Relaxed structures from a DFT study of CH3N(CH2)CH3 adsorbed on Mo(110)

They can include metastable forms and reference structures, such as a clean host or a free molecule. Learned potentials proposed many of the starting structures, and made any amorphous part.

A slab (C3H8Mo64N), relaxed in rev-vdW-DF2 with the first 32 atoms held:
76
Lattice="10.9074 0 0 -3.6358 10.2836 0 0 0 25" pbc="T T F"
Mo 0 0 6
Mo 2.727 0 6
Mo 5.454 0 6
Mo 8.181 0 6
Mo -0.909 2.571 6
Mo 1.818 2.571 6
Mo 4.545 2.571 6
Mo 7.272 2.571 6
Mo -1.818 5.142 6
Mo 0.909 5.142 6
Mo 3.636 5.142 6
Mo 6.363 5.142 6
Mo -2.727 7.713 6
Mo 0 7.713 6
Mo 2.727 7.713 6
Mo 5.454 7.713 6
Mo 0.909 1.285 8.226
Mo 3.636 1.285 8.226
Mo 6.363 1.285 8.226
Mo 9.089 1.285 8.226
Mo 0 3.856 8.226
Mo 2.727 3.856 8.226
Mo 5.454 3.856 8.226
Mo 8.181 3.856 8.226
Mo -0.909 6.427 8.226
Mo 1.818 6.427 8.226
Mo 4.545 6.427 8.226
Mo 7.272 6.427 8.226
Mo -1.818 8.998 8.226
Mo 0.909 8.998 8.226
Mo 3.636 8.998 8.226
Mo 6.363 8.998 8.226
Mo 5.466 0.003 10.456
Mo 8.18 0.002 10.457
Mo 1.813 2.572 10.46
Mo 4.543 2.568 10.467
Mo 7.272 2.57 10.467
Mo 9.997 2.57 10.457
Mo 0.904 5.14 10.46
Mo 3.635 5.142 10.457
Mo 6.364 5.144 10.467
Mo 9.091 5.129 10.455
Mo -2.717 7.709 10.465
Mo -0.008 7.718 10.466
Mo 2.727 7.718 10.46
Mo 5.45 7.717 10.46
Mo -3.627 10.277 10.467
Mo -0.902 10.276 10.464
Mo 0.898 1.312 12.58
Mo 3.633 1.307 12.577
Mo 6.366 1.272 12.605
Mo 9.084 1.289 12.601
Mo 0.001 3.877 12.608
Mo 2.73 3.857 12.609
Mo 5.456 3.854 12.6
Mo 8.193 3.857 12.605
Mo -0.877 6.427 12.626
Mo 1.878 6.385 12.587
Mo 4.545 6.423 12.609
Mo 7.25 6.42 12.576
Mo 0.916 8.969 12.626
Mo 3.615 8.989 12.608
Mo 6.331 8.999 12.579
Mo -1.831 9.003 12.713
C -0.6 8.128 14.418
H -0.639 7.066 14.784
H 0.381 8.53 14.793
N -1.732 8.913 14.953
H 3.099 0.353 15.208
H 7.98 7.183 15.181
C -2.709 8.117 15.72
C -1.335 10.096 15.737
H 1.434 0.48 15.844
H 7.267 8.692 15.822
H -2.304 7.878 16.721
H -0.973 9.789 16.735

A slab (C3H8Mo64N), relaxed in rev-vdW-DF2 with the first 32 atoms held:
76
Lattice="10.9074 0 0 -3.6358 10.2836 0 0 0 25" pbc="T T F"
Mo 0 0 6
Mo 2.727 0 6
Mo 5.454 0 6
Mo 8.181 0 6
Mo -0.909 2.571 6
Mo 1.818 2.571 6
Mo 4.545 2.571 6
Mo 7.272 2.571 6
Mo -1.818 5.142 6
Mo 0.909 5.142 6
Mo 3.636 5.142 6
Mo 6.363 5.142 6
Mo -2.727 7.713 6
Mo 0 7.713 6
Mo 2.727 7.713 6
Mo 5.454 7.713 6
Mo 0.909 1.285 8.226
Mo 3.636 1.285 8.226
Mo 6.363 1.285 8.226
Mo 9.089 1.285 8.226
Mo 0 3.856 8.226
Mo 2.727 3.856 8.226
Mo 5.454 3.856 8.226
Mo 8.181 3.856 8.226
Mo -0.909 6.427 8.226
Mo 1.818 6.427 8.226
Mo 4.545 6.427 8.226
Mo 7.272 6.427 8.226
Mo -1.818 8.998 8.226
Mo 0.909 8.998 8.226
Mo 3.636 8.998 8.226
Mo 6.363 8.998 8.226
Mo 0 -0.001 10.469
Mo 2.728 0.001 10.465
Mo 5.454 0.001 10.454
Mo 8.181 0 10.463
Mo -0.908 2.572 10.463
Mo 1.808 2.566 10.456
Mo 4.54 2.575 10.469
Mo 7.272 2.573 10.456
Mo 0.907 5.138 10.466
Mo 3.637 5.139 10.47
Mo 9.088 5.141 10.458
Mo 6.352 5.152 10.473
Mo 0 7.713 10.453
Mo 2.74 7.707 10.467
Mo 5.457 7.72 10.451
Mo 8.179 7.712 10.464
Mo 0.907 1.296 12.606
Mo 3.647 1.257 12.589
Mo 6.352 1.293 12.599
Mo 9.091 1.288 12.599
Mo 5.465 3.829 12.622
Mo 0.009 3.861 12.605
Mo 2.716 3.879 12.636
Mo 8.18 3.858 12.598
Mo -0.917 6.428 12.605
Mo 7.285 6.427 12.588
Mo 1.758 6.465 12.583
Mo -1.822 8.998 12.6
Mo 0.907 9.005 12.605
Mo 3.64 8.998 12.587
Mo 6.364 9.002 12.602
Mo 4.518 6.436 12.709
C 4.232 4.533 14.436
H 3.241 4.098 14.76
N 4.298 5.96 14.889
H 4.985 3.925 14.992
H 2.184 6.133 15.038
H 6.386 5.843 15.233
C 3.09 6.388 15.619
C 5.484 6.226 15.734
H 3.118 7.475 15.77
H 5.587 7.309 15.876
H 3.029 5.867 16.594
H 5.371 5.725 16.714

A slab (C3H8Mo64N), relaxed in rev-vdW-DF2 with the first 32 atoms held:
76
Lattice="10.9074 0 0 -3.6358 10.2836 0 0 0 25" pbc="T T F"
Mo 0 0 6
Mo 2.727 0 6
Mo 5.454 0 6
Mo 8.181 0 6
Mo -0.909 2.571 6
Mo 1.818 2.571 6
Mo 4.545 2.571 6
Mo 7.272 2.571 6
Mo -1.818 5.142 6
Mo 0.909 5.142 6
Mo 3.636 5.142 6
Mo 6.363 5.142 6
Mo -2.727 7.713 6
Mo 0 7.713 6
Mo 2.727 7.713 6
Mo 5.454 7.713 6
Mo 0.909 1.285 8.226
Mo 3.636 1.285 8.226
Mo 6.363 1.285 8.226
Mo 9.089 1.285 8.226
Mo 0 3.856 8.226
Mo 2.727 3.856 8.226
Mo 5.454 3.856 8.226
Mo 8.181 3.856 8.226
Mo -0.909 6.427 8.226
Mo 1.818 6.427 8.226
Mo 4.545 6.427 8.226
Mo 7.272 6.427 8.226
Mo -1.818 8.998 8.226
Mo 0.909 8.998 8.226
Mo 3.636 8.998 8.226
Mo 6.363 8.998 8.226
Mo 0.002 0.001 10.458
Mo 5.452 0.003 10.47
Mo 8.183 0.004 10.466
Mo 1.817 2.569 10.455
Mo 4.55 2.567 10.47
Mo 7.281 2.575 10.457
Mo 9.998 2.57 10.462
Mo -1.818 5.142 10.469
Mo 0.909 5.142 10.463
Mo 3.635 5.141 10.454
Mo 6.362 5.141 10.465
Mo -2.725 7.714 10.464
Mo -0.003 7.705 10.452
Mo 2.713 7.718 10.467
Mo 5.453 7.712 10.453
Mo -0.899 10.274 10.473
Mo 0.909 1.284 12.598
Mo 3.624 1.315 12.621
Mo 6.373 1.261 12.637
Mo 9.08 1.28 12.605
Mo 2.737 3.849 12.599
Mo 8.182 3.845 12.606
Mo -0.002 3.853 12.599
Mo 5.442 3.884 12.589
Mo -0.911 6.422 12.602
Mo 1.813 6.428 12.588
Mo 4.546 6.422 12.605
Mo 7.275 6.427 12.6
Mo -1.832 8.998 12.588
Mo 3.694 8.961 12.583
Mo 6.369 8.998 12.605
Mo 0.936 8.988 12.71
C 4.852 0.61 14.436
H 5.845 1.037 14.764
N 1.135 9.469 14.891
H 4.1 1.225 14.986
H 3.246 9.276 15.06
H -0.954 9.605 15.216
C 2.333 9.032 15.634
C -0.06 9.215 15.725
H 2.293 7.946 15.788
H -0.174 8.132 15.867
H 2.388 9.555 16.608
H 0.048 9.715 16.705
